Relaxed structures: P63/mmc WS2(0001) on Fm-3m Xe(111)

13 cells of WS2(0001) on 7 of Xe(111), with [2-750] along [2-31]; the film is strained by +0.3% and +0.3% in the plane and +0.3% along its normal. The learned potential PET-MAD placed the film on the substrate, for up to three pairs of terminations. DFT then relaxed up to 6 Å on each side of the interface, with the rest of the substrate held and the rest of the film rigid, and the same atoms of each slab alone.

The interface (104 S, 52 W and 42 Xe atoms), relaxed in r2SCAN+rVV10:
198
Lattice="-2.1641 11.2449 0 -8.6563 -7.4966 0 0 0 57.6" pbc="T T F"
Xe -8.665 -2.508 7.096
Xe -4.337 -2.508 7.096
Xe -6.501 1.241 7.096
Xe -2.173 1.241 7.096
Xe -8.665 4.989 7.096
Xe -4.337 4.989 7.096
Xe -2.173 8.737 7.096
Xe -8.668 -4.999 10.709
Xe -6.504 -1.25 10.709
Xe -2.176 -1.25 10.709
Xe -8.668 2.498 10.709
Xe -4.34 2.498 10.709
Xe -6.504 6.246 10.709
Xe -2.176 6.246 10.709
Xe -6.492 -3.748 14.319
Xe -8.656 0 14.319
Xe -4.328 0 14.319
Xe 0 0 14.319
Xe -6.492 3.748 14.319
Xe -2.164 3.748 14.319
Xe -4.328 7.497 14.319
Xe -8.656 -2.499 17.853
Xe -4.328 -2.499 17.853
Xe -6.492 1.249 17.853
Xe -2.164 1.249 17.853
Xe -8.656 4.998 17.853
Xe -4.328 4.998 17.853
Xe -2.164 8.746 17.853
Xe -2.19 6.234 21.449
Xe -8.676 -5.006 21.464
Xe -6.501 -1.265 21.457
Xe -2.19 -1.246 21.452
Xe -8.672 2.512 21.451
Xe -4.333 2.496 21.456
Xe -6.524 6.251 21.454
Xe -8.716 -0.013 25.022
Xe -4.33 0.019 25.019
Xe -6.498 -3.766 25.069
Xe -0.029 -0.01 25.11
Xe -6.531 3.763 25.076
Xe -2.195 3.758 25.116
Xe -4.345 7.488 25.111
S -8.637 -5.308 28.795
S -3.648 -2.997 28.798
S -6.809 -2.707 28.806
S -1.82 -0.409 28.797
S -4.98 -0.121 28.814
S -8.135 0.17 28.814
S -3.15 2.472 28.799
S -6.309 2.757 28.808
S -9.462 3.049 28.8
S -1.31 5.075 28.799
S -4.477 5.357 28.791
S -7.641 5.645 28.794
S -2.64 7.952 28.796
W -5.31 -3.772 30.359
W -8.472 -3.483 30.362
W -3.478 -1.177 30.367
W -6.641 -0.888 30.375
W -9.803 -0.599 30.366
W -1.647 1.418 30.357
W -4.809 1.706 30.369
W -7.972 1.995 30.372
W -2.978 4.302 30.356
W -6.141 4.589 30.358
W -9.304 4.878 30.359
W -4.31 7.185 30.354
W -2.479 9.78 30.355
S -8.64 -5.311 31.919
S -3.644 -3.01 31.92
S -6.807 -2.72 31.928
S -1.807 -0.407 31.92
S -4.976 -0.118 31.933
S -8.141 0.169 31.935
S -3.141 2.478 31.921
S -6.305 2.767 31.929
S -9.477 3.054 31.924
S -1.316 5.068 31.922
S -4.476 5.36 31.916
S -7.639 5.648 31.919
S -2.649 7.957 31.919
S -5.314 -3.771 35.035
S -8.477 -3.483 35.035
S -3.483 -1.176 35.035
S -6.646 -0.888 35.035
S -9.809 -0.599 35.035
S -1.652 1.419 35.035
S -4.815 1.707 35.035
S -7.978 1.996 35.035
S -2.984 4.302 35.035
S -6.147 4.59 35.035
S -9.31 4.879 35.035
S -4.316 7.185 35.035
S -2.485 9.78 35.035
W -8.643 -5.309 36.595
W -3.649 -3.002 36.595
W -6.812 -2.714 36.595
W -1.818 -0.407 36.595
W -4.981 -0.119 36.595
W -8.144 0.169 36.595
W -3.15 2.476 36.595
W -6.313 2.764 36.595
W -9.476 3.053 36.595
W -1.319 5.071 36.595
W -4.482 5.359 36.595
W -7.645 5.648 36.595
W -2.651 7.954 36.595
S -5.314 -3.771 38.155
S -8.477 -3.483 38.155
S -3.483 -1.176 38.155
S -6.646 -0.888 38.155
S -9.809 -0.6 38.155
S -1.652 1.419 38.155
S -4.815 1.707 38.155
S -7.978 1.995 38.155
S -2.984 4.302 38.155
S -6.147 4.59 38.155
S -9.31 4.879 38.155
S -4.316 7.185 38.155
S -2.485 9.78 38.155
S -8.646 -5.305 41.258
S -3.652 -2.998 41.258
S -6.815 -2.71 41.258
S -1.821 -0.403 41.258
S -4.984 -0.115 41.258
S -8.147 0.174 41.258
S -3.153 2.48 41.258
S -6.316 2.769 41.258
S -9.479 3.057 41.258
S -1.322 5.075 41.258
S -4.485 5.364 41.258
S -7.647 5.652 41.258
S -2.654 7.959 41.258
W -5.318 -3.767 42.818
W -8.48 -3.479 42.818
W -3.486 -1.172 42.818
W -6.649 -0.884 42.818
W -9.812 -0.595 42.818
W -1.655 1.423 42.818
W -4.818 1.711 42.818
W -7.981 2 42.818
W -2.987 4.306 42.818
W -6.15 4.595 42.818
W -9.313 4.883 42.818
W -4.319 7.19 42.818
W -2.488 9.784 42.818
S -8.647 -5.304 44.378
S -3.653 -2.998 44.378
S -6.816 -2.709 44.378
S -1.821 -0.403 44.378
S -4.984 -0.115 44.378
S -8.147 0.174 44.378
S -3.153 2.48 44.378
S -6.316 2.769 44.378
S -9.479 3.057 44.378
S -1.322 5.075 44.378
S -4.485 5.364 44.378
S -7.648 5.652 44.378
S -2.654 7.959 44.378
S -5.318 -3.767 47.429
S -8.481 -3.478 47.429
S -3.487 -1.172 47.429
S -6.649 -0.883 47.429
S -9.812 -0.595 47.429
S -1.655 1.423 47.429
S -4.818 1.712 47.429
S -7.981 2 47.429
S -2.987 4.307 47.429
S -6.15 4.595 47.429
S -9.313 4.883 47.429
S -4.319 7.19 47.429
S -2.488 9.785 47.429
W -8.647 -5.306 48.989
W -3.653 -2.999 48.989
W -6.816 -2.711 48.989
W -1.822 -0.404 48.989
W -4.985 -0.116 48.989
W -8.148 0.172 48.989
W -3.154 2.479 48.989
W -6.317 2.767 48.989
W -9.48 3.056 48.989
W -1.323 5.074 48.989
W -4.486 5.362 48.989
W -7.648 5.651 48.989
W -2.654 7.957 48.989
S -5.316 -3.768 50.548
S -8.479 -3.479 50.548
S -3.485 -1.173 50.548
S -6.648 -0.884 50.548
S -9.811 -0.596 50.548
S -1.654 1.422 50.548
S -4.817 1.711 50.548
S -7.98 1.999 50.548
S -2.986 4.306 50.548
S -6.149 4.594 50.548
S -9.312 4.882 50.548
S -4.318 7.189 50.548
S -2.486 9.784 50.548

The strained slab of P63/mmc WS2(0001) alone (104 S and 52 W atoms), relaxed in r2SCAN+rVV10:
156
Lattice="-2.1641 11.2449 0 -8.6563 -7.4966 0 0 0 35.84" pbc="T T F"
S -8.645 -5.309 7.078
S -3.65 -3.002 7.078
S -6.814 -2.714 7.078
S -1.819 -0.407 7.078
S -4.982 -0.119 7.078
S -8.145 0.169 7.078
S -3.151 2.476 7.078
S -6.314 2.764 7.078
S -9.477 3.053 7.078
S -1.32 5.071 7.078
S -4.483 5.36 7.079
S -7.646 5.648 7.078
S -2.652 7.954 7.078
W -5.316 -3.772 8.637
W -8.479 -3.484 8.637
W -3.485 -1.177 8.637
W -6.648 -0.889 8.638
W -9.811 -0.601 8.637
W -1.654 1.418 8.637
W -4.817 1.706 8.638
W -7.979 1.994 8.637
W -2.986 4.301 8.637
W -6.149 4.589 8.637
W -9.311 4.878 8.637
W -4.317 7.184 8.637
W -2.486 9.779 8.637
S -8.645 -5.309 10.197
S -3.651 -3.002 10.197
S -6.814 -2.714 10.197
S -1.82 -0.407 10.197
S -4.983 -0.119 10.197
S -8.146 0.17 10.197
S -3.151 2.476 10.197
S -6.315 2.764 10.197
S -9.477 3.053 10.197
S -1.32 5.071 10.197
S -4.483 5.359 10.197
S -7.646 5.648 10.198
S -2.652 7.954 10.197
S -5.318 -3.775 13.249
S -8.481 -3.486 13.249
S -3.487 -1.18 13.249
S -6.65 -0.891 13.249
S -9.813 -0.603 13.249
S -1.656 1.415 13.249
S -4.818 1.704 13.249
S -7.981 1.992 13.249
S -2.987 4.299 13.249
S -6.15 4.587 13.249
S -9.313 4.875 13.249
S -4.319 7.182 13.249
S -2.488 9.777 13.249
W -8.647 -5.313 14.809
W -3.653 -3.006 14.809
W -6.816 -2.718 14.809
W -1.822 -0.411 14.809
W -4.985 -0.123 14.809
W -8.148 0.166 14.809
W -3.153 2.472 14.809
W -6.316 2.761 14.809
W -9.479 3.049 14.809
W -1.322 5.067 14.809
W -4.485 5.356 14.809
W -7.648 5.644 14.809
W -2.654 7.951 14.809
S -5.318 -3.775 16.369
S -8.481 -3.486 16.369
S -3.487 -1.18 16.369
S -6.65 -0.891 16.369
S -9.813 -0.603 16.369
S -1.656 1.415 16.369
S -4.819 1.703 16.369
S -7.981 1.992 16.369
S -2.987 4.298 16.369
S -6.15 4.587 16.369
S -9.313 4.875 16.369
S -4.319 7.182 16.369
S -2.488 9.777 16.369
S -8.65 -5.308 19.472
S -3.656 -3.002 19.472
S -6.819 -2.713 19.472
S -1.825 -0.407 19.472
S -4.988 -0.118 19.472
S -8.15 0.17 19.472
S -3.156 2.477 19.472
S -6.319 2.765 19.472
S -9.482 3.053 19.472
S -1.325 5.072 19.472
S -4.488 5.36 19.472
S -7.651 5.648 19.472
S -2.657 7.955 19.472
W -5.321 -3.771 21.032
W -8.484 -3.482 21.032
W -3.49 -1.176 21.032
W -6.653 -0.887 21.032
W -9.816 -0.599 21.032
W -1.659 1.419 21.032
W -4.822 1.708 21.032
W -7.985 1.996 21.032
W -2.991 4.303 21.032
W -6.153 4.591 21.032
W -9.316 4.879 21.032
W -4.322 7.186 21.032
W -2.491 9.781 21.032
S -8.65 -5.308 22.592
S -3.656 -3.001 22.592
S -6.819 -2.713 22.592
S -1.825 -0.406 22.592
S -4.988 -0.118 22.592
S -8.151 0.17 22.592
S -3.157 2.477 22.592
S -6.32 2.765 22.592
S -9.482 3.054 22.592
S -1.325 5.072 22.592
S -4.488 5.36 22.592
S -7.651 5.649 22.592
S -2.657 7.955 22.592
S -5.321 -3.77 25.643
S -8.484 -3.482 25.643
S -3.49 -1.175 25.643
S -6.653 -0.887 25.643
S -9.816 -0.599 25.643
S -1.659 1.42 25.643
S -4.822 1.708 25.643
S -7.985 1.996 25.643
S -2.991 4.303 25.643
S -6.153 4.591 25.643
S -9.316 4.88 25.643
S -4.322 7.186 25.643
S -2.491 9.781 25.643
W -8.651 -5.309 27.203
W -3.657 -3.003 27.203
W -6.82 -2.715 27.203
W -1.826 -0.408 27.203
W -4.989 -0.119 27.203
W -8.151 0.169 27.203
W -3.157 2.476 27.203
W -6.32 2.764 27.203
W -9.483 3.052 27.203
W -1.326 5.071 27.203
W -4.489 5.359 27.203
W -7.652 5.647 27.203
W -2.658 7.954 27.203
S -5.32 -3.771 28.762
S -8.483 -3.483 28.762
S -3.489 -1.176 28.762
S -6.652 -0.888 28.762
S -9.815 -0.6 28.762
S -1.658 1.419 28.762
S -4.821 1.707 28.762
S -7.984 1.995 28.762
S -2.989 4.302 28.762
S -6.152 4.59 28.762
S -9.315 4.879 28.762
S -4.321 7.185 28.762
S -2.49 9.78 28.762
